Relaxed crystal structures

Sr5Sn2P6 (Pbam), relaxed in r2SCAN:
{"group": "Pbam", "cell": {"a": 11.72, "b": 14.477, "c": 4.156}, "sites": [["Sr", "4g", 0.3406, 0.0065, 0], ["Sr", "4g", 0.0736, 0.2477, 0], ["Sr", "2a", 0, 0, 0], ["Sn", "4h", 0.3238, 0.2178, 0.5], ["P", "4h", 0.1599, 0.0997, 0.5], ["P", "4h", 0.4928, 0.1134, 0.5], ["P", "4g", 0.3201, 0.3275, 0]]}

Sr5Sn2P6 (Pbam), relaxed in r2SCAN:
{"group": "Pbam", "cell": {"a": 12.235, "b": 13.916, "c": 4.146}, "sites": [["Sr", "4g", 0.3731, 0.0696, 0], ["Sr", "4g", 0.1189, 0.2402, 0], ["Sr", "2a", 0, 0, 0], ["Sn", "4h", 0.2842, 0.3967, 0.5], ["P", "4h", 0.1711, 0.0745, 0.5], ["P", "4h", 0.5798, 0.1045, 0.5], ["P", "4g", 0.3645, 0.3077, 0]]}

Sr5Sn2As6 (Pbam), relaxed in r2SCAN:
{"group": "Pbam", "cell": {"a": 12.546, "b": 14.193, "c": 4.27}, "sites": [["Sr", "4g", 0.3703, 0.0679, 0], ["Sr", "4g", 0.1211, 0.242, 0], ["Sr", "2a", 0, 0, 0], ["Sn", "4h", 0.2856, 0.3958, 0.5], ["As", "4h", 0.17, 0.0771, 0.5], ["As", "4h", 0.5778, 0.1028, 0.5], ["As", "4g", 0.368, 0.3046, 0]]}

Sr5Sn2As6 (Pbam), relaxed in r2SCANh:
{"group": "Pbam", "cell": {"a": 12.518, "b": 14.217, "c": 4.256}, "sites": [["Sr", "4g", 0.3715, 0.0676, 0], ["Sr", "4g", 0.1212, 0.241, 0], ["Sr", "2a", 0, 0, 0], ["Sn", "4h", 0.2851, 0.396, 0.5], ["As", "4h", 0.1707, 0.0763, 0.5], ["As", "4h", 0.5778, 0.1044, 0.5], ["As", "4g", 0.3674, 0.3054, 0]]}
